Relaxed surfaces of VW2MnB4 (Pmm2)

Miller indices refer to the conventional cell with roughly a = 3.0 Å, b = 3.1 Å, c = 8.2 Å. A slab's termination, or an adsorbate's site, needn't be the most stable one. Unless it was free, the lattice is the bulk crystal's, which may come from another functional.

A (001) slab (8 B, 2 Mn, 2 V and 4 W atoms, net moment 5.3 μB), relaxed in r2SCAN with the first 8 atoms held:
16
Lattice="3.0247 0 0 0 3.1119 0 0 0 30.0232" pbc="T T F"
B 0 0 6.353
W 1.512 1.556 6.822
V 0 0 8.579
B 1.512 1.556 9.158
B 0 1.556 10.213
Mn 1.512 0 10.788
W 0 1.556 12.535
B 1.512 0 13.229
B 0 0 14.296
W 1.512 1.556 15.026
V 0 0 16.725
B 1.512 1.556 17.377
B 0 1.556 18.431
Mn 1.512 0 18.919
W 0 1.556 20.705
B 1.512 0 21.1

A (001) slab with H added as an adsorbate (32 B, 1 H, 8 Mn, 8 V and 16 W atoms, net moment 20.7 μB), relaxed in r2SCAN with the first 32 atoms held:
65
Lattice="0 6.2237 0 -6.0495 -3.1119 0 0 0 30.0232" pbc="T T F"
B -3.025 0 6.353
B 0 0 6.353
B -3.025 3.112 6.353
B 0 3.112 6.353
W -4.537 -1.556 6.822
W -4.537 1.556 6.822
W -1.512 1.556 6.822
W -1.512 4.668 6.822
V -3.025 0 8.579
V 0 0 8.579
V -3.025 3.112 8.579
V 0 3.112 8.579
B -4.537 -1.556 9.158
B -4.537 1.556 9.158
B -1.512 1.556 9.158
B -1.512 4.668 9.158
B -3.025 -1.556 10.213
B -3.025 1.556 10.213
B 0 1.556 10.213
B 0 4.668 10.213
Mn -4.537 0 10.788
Mn -1.512 0 10.788
Mn -4.537 3.112 10.788
Mn -1.512 3.112 10.788
W -3.025 -1.556 12.535
W -3.025 1.556 12.535
W 0 1.556 12.535
W 0 4.668 12.535
B -4.537 0 13.229
B -1.512 0 13.229
B -4.537 3.112 13.229
B -1.512 3.112 13.229
B -3.025 0 14.295
B 0 0 14.294
B -3.025 3.112 14.295
B 0 3.112 14.294
W -4.535 -1.556 15.023
W -4.537 1.556 15.027
W -1.515 1.556 15.023
W -1.512 4.668 15.027
V -3.025 0 16.732
V -3.025 3.112 16.732
V 0 3.116 16.72
V 0 6.22 16.72
B -4.538 -1.556 17.371
B -4.538 1.556 17.389
B -1.512 1.556 17.371
B -1.511 4.668 17.389
B -3.035 1.556 18.436
B 0 1.556 18.37
B -3.015 4.668 18.436
B 0 4.668 18.439
Mn -4.552 -0.021 18.926
Mn -1.497 0.021 18.926
Mn -4.552 3.133 18.926
Mn -1.497 3.091 18.926
W -3.025 -1.556 20.699
W -3.025 1.556 20.699
W 0 4.668 20.703
W 0 1.556 20.87
B -4.527 0.009 21.11
B -1.522 -0.009 21.11
B -4.527 3.103 21.11
B -1.522 3.121 21.11
H 0 1.556 22.588

A (001) slab with H added as an adsorbate (32 B, 1 H, 8 Mn, 8 V and 16 W atoms, net moment 21 μB), relaxed in r2SCAN with the first 32 atoms held:
65
Lattice="0 6.2237 0 -6.0495 -3.1119 0 0 0 30.0232" pbc="T T F"
B -4.537 0 6.423
B -1.512 0 6.423
B -4.537 3.112 6.423
B -1.512 3.112 6.423
W -3.025 -1.556 6.818
W -3.025 1.556 6.818
W 0 1.556 6.818
W 0 4.668 6.818
Mn -4.537 0 8.603
Mn -1.512 0 8.603
Mn -4.537 3.112 8.603
Mn -1.512 3.112 8.603
B -3.025 -1.556 9.093
B -3.025 1.556 9.093
B 0 1.556 9.093
B 0 4.668 9.093
B -4.537 -1.556 10.147
B -4.537 1.556 10.147
B -1.512 1.556 10.147
B -1.512 4.668 10.147
V -3.025 0 10.796
V 0 0 10.796
V -3.025 3.112 10.796
V 0 3.112 10.796
W -4.537 -1.556 12.502
W -4.537 1.556 12.502
W -1.512 1.556 12.502
W -1.512 4.668 12.502
B -3.025 0 13.229
B 0 0 13.229
B -3.025 3.112 13.229
B 0 3.112 13.229
B -4.538 0 14.295
B -1.512 0 14.295
B -4.537 3.112 14.295
B -1.513 3.112 14.295
W -3.025 -1.555 14.991
W -3.025 1.555 14.991
W 0 1.556 14.991
W 0 4.668 14.991
Mn -4.533 -0.001 16.74
Mn -1.516 -0.001 16.74
Mn -4.532 3.111 16.73
Mn -1.518 3.111 16.73
B -3.025 -1.54 17.314
B -3.025 1.538 17.314
B 0 1.555 17.302
B 0 4.667 17.302
B -4.535 -1.552 18.355
B -4.535 1.551 18.355
B -1.515 1.551 18.354
B -1.515 4.671 18.354
V -6.04 3.111 18.937
V -3.025 3.111 18.922
V -0.009 3.111 18.937
V -3.025 -0.001 19.029
W -4.552 -1.582 20.681
W -4.552 1.58 20.681
W -1.497 1.58 20.681
W -1.497 4.642 20.681
B -6.047 3.111 21.145
B -3.025 3.111 21.128
B -0.002 3.111 21.145
B -3.025 -0.001 21.378
H -3.025 0 22.597

A (001) slab with N added as an adsorbate (32 B, 8 Mn, 1 N, 8 V and 16 W atoms, net moment 21 μB), relaxed in r2SCAN with the first 32 atoms held:
65
Lattice="0 6.2237 0 -6.0495 -3.1119 0 0 0 30.0232" pbc="T T F"
B -3.025 0 6.353
B 0 0 6.353
B -3.025 3.112 6.353
B 0 3.112 6.353
W -4.537 -1.556 6.822
W -4.537 1.556 6.822
W -1.512 1.556 6.822
W -1.512 4.668 6.822
V -3.025 0 8.579
V 0 0 8.579
V -3.025 3.112 8.579
V 0 3.112 8.579
B -4.537 -1.556 9.158
B -4.537 1.556 9.158
B -1.512 1.556 9.158
B -1.512 4.668 9.158
B -3.025 -1.556 10.213
B -3.025 1.556 10.213
B 0 1.556 10.213
B 0 4.668 10.213
Mn -4.537 0 10.788
Mn -1.512 0 10.788
Mn -4.537 3.112 10.788
Mn -1.512 3.112 10.788
W -3.025 -1.556 12.535
W -3.025 1.556 12.535
W 0 1.556 12.535
W 0 4.668 12.535
B -4.537 0 13.229
B -1.512 0 13.229
B -4.537 3.112 13.229
B -1.512 3.112 13.229
B -3.024 0 14.295
B 0 0 14.295
B -3.025 3.112 14.295
B 0 3.112 14.294
W -4.536 -1.555 15.024
W -4.536 1.555 15.024
W -1.513 1.557 15.024
W -1.514 4.667 15.024
V -3.017 0.001 16.729
V 0 0 16.736
V -3.033 3.111 16.729
V 0 3.112 16.717
B -4.533 -1.554 17.377
B -4.534 1.554 17.378
B -1.515 1.558 17.378
B -1.516 4.665 17.377
B -3.025 -1.556 18.428
B -3.025 1.556 18.43
B 0 1.58 18.4
B 0 4.644 18.4
Mn -4.508 0 18.909
Mn -1.542 3.112 18.909
Mn -1.506 -0.001 18.966
Mn -4.543 3.113 18.966
W -3.025 -1.556 20.728
W -3.025 1.556 20.728
W 0 1.678 20.653
W 0 4.546 20.653
B -4.508 0 21.099
B -1.542 3.112 21.099
B -1.401 0 21.313
B -4.648 3.112 21.313
N 0 0 21.912

A (001) slab with N added as an adsorbate (32 B, 8 Mn, 1 N, 8 V and 16 W atoms, net moment 21.3 μB), relaxed in r2SCAN with the first 32 atoms held:
65
Lattice="0 6.2237 0 -6.0495 -3.1119 0 0 0 30.0232" pbc="T T F"
B -4.537 0 6.423
B -1.512 0 6.423
B -4.537 3.112 6.423
B -1.512 3.112 6.423
W -3.025 -1.556 6.818
W -3.025 1.556 6.818
W 0 1.556 6.818
W 0 4.668 6.818
Mn -4.537 0 8.603
Mn -1.512 0 8.603
Mn -4.537 3.112 8.603
Mn -1.512 3.112 8.603
B -3.025 -1.556 9.093
B -3.025 1.556 9.093
B 0 1.556 9.093
B 0 4.668 9.093
B -4.537 -1.556 10.147
B -4.537 1.556 10.147
B -1.512 1.556 10.147
B -1.512 4.668 10.147
V -3.025 0 10.796
V 0 0 10.796
V -3.025 3.112 10.796
V 0 3.112 10.796
W -4.537 -1.556 12.502
W -4.537 1.556 12.502
W -1.512 1.556 12.502
W -1.512 4.668 12.502
B -3.025 0 13.229
B 0 0 13.229
B -3.025 3.112 13.229
B 0 3.112 13.229
B -4.537 0 14.295
B -1.512 0 14.295
B -4.537 3.112 14.295
B -1.512 3.112 14.295
W -3.025 1.557 14.992
W 0 1.557 14.992
W -3.025 4.667 14.992
W 0 4.667 14.992
Mn -4.532 0 16.735
Mn -1.512 0 16.747
Mn -4.542 3.112 16.735
Mn -1.512 3.112 16.729
B -6.047 -1.558 17.313
B -3.027 -1.554 17.313
B -6.047 1.558 17.313
B -3.027 1.554 17.313
B -1.512 1.566 18.35
B -1.512 4.658 18.35
B -4.537 -1.556 18.365
B -4.537 1.556 18.365
V -6.029 0 18.934
V -3.045 3.112 18.934
V -3.025 0 18.979
V 0 0 18.979
W -4.537 -1.556 20.734
W -4.537 1.556 20.734
W -1.512 1.647 20.661
W -1.512 4.576 20.661
B -6.027 0 21.179
B -3.047 3.112 21.179
B -2.91 0 21.353
B -0.115 0 21.353
N -1.512 0 21.988

A (001) slab (32 B, 8 Mn, 8 V and 16 W atoms, net moment 21.1 μB), relaxed in r2SCAN with the first 32 atoms held:
64
Lattice="0 6.2237 0 -6.0495 -3.1119 0 0 0 30.0232" pbc="T T F"
B -4.537 0 6.423
B -1.512 0 6.423
B -4.537 3.112 6.423
B -1.512 3.112 6.423
W -3.025 -1.556 6.818
W -3.025 1.556 6.818
W 0 1.556 6.818
W 0 4.668 6.818
Mn -4.537 0 8.603
Mn -1.512 0 8.603
Mn -4.537 3.112 8.603
Mn -1.512 3.112 8.603
B -3.025 -1.556 9.093
B -3.025 1.556 9.093
B 0 1.556 9.093
B 0 4.668 9.093
B -4.537 -1.556 10.147
B -4.537 1.556 10.147
B -1.512 1.556 10.147
B -1.512 4.668 10.147
V -3.025 0 10.796
V 0 0 10.796
V -3.025 3.112 10.796
V 0 3.112 10.796
W -4.537 -1.556 12.502
W -4.537 1.556 12.502
W -1.512 1.556 12.502
W -1.512 4.668 12.502
B -3.025 0 13.229
B 0 0 13.229
B -3.025 3.112 13.229
B 0 3.112 13.229
B -4.537 0 14.294
B -1.512 0 14.295
B -4.537 3.112 14.294
B -1.512 3.112 14.295
W -3.025 -1.556 14.991
W -3.025 1.556 14.991
W 0 1.556 14.991
W 0 4.668 14.991
Mn -4.536 0 16.735
Mn -1.512 0 16.736
Mn -4.537 3.112 16.735
Mn -1.512 3.112 16.735
B -6.049 -1.555 17.307
B -3.025 -1.556 17.307
B -6.049 1.555 17.307
B -3.025 1.556 17.307
B -4.537 -1.556 18.363
B -4.537 1.556 18.363
B -1.512 1.557 18.364
B -1.512 4.667 18.364
V -6.048 0 18.945
V -3.025 0 18.944
V 0 0 18.944
V -3.026 3.112 18.945
W -4.537 -1.556 20.698
W -4.537 1.556 20.698
W -1.512 1.555 20.701
W -1.512 4.668 20.701
B -3.026 0 21.168
B -6.047 3.112 21.168
B -3.024 3.112 21.166
B 0 3.112 21.166
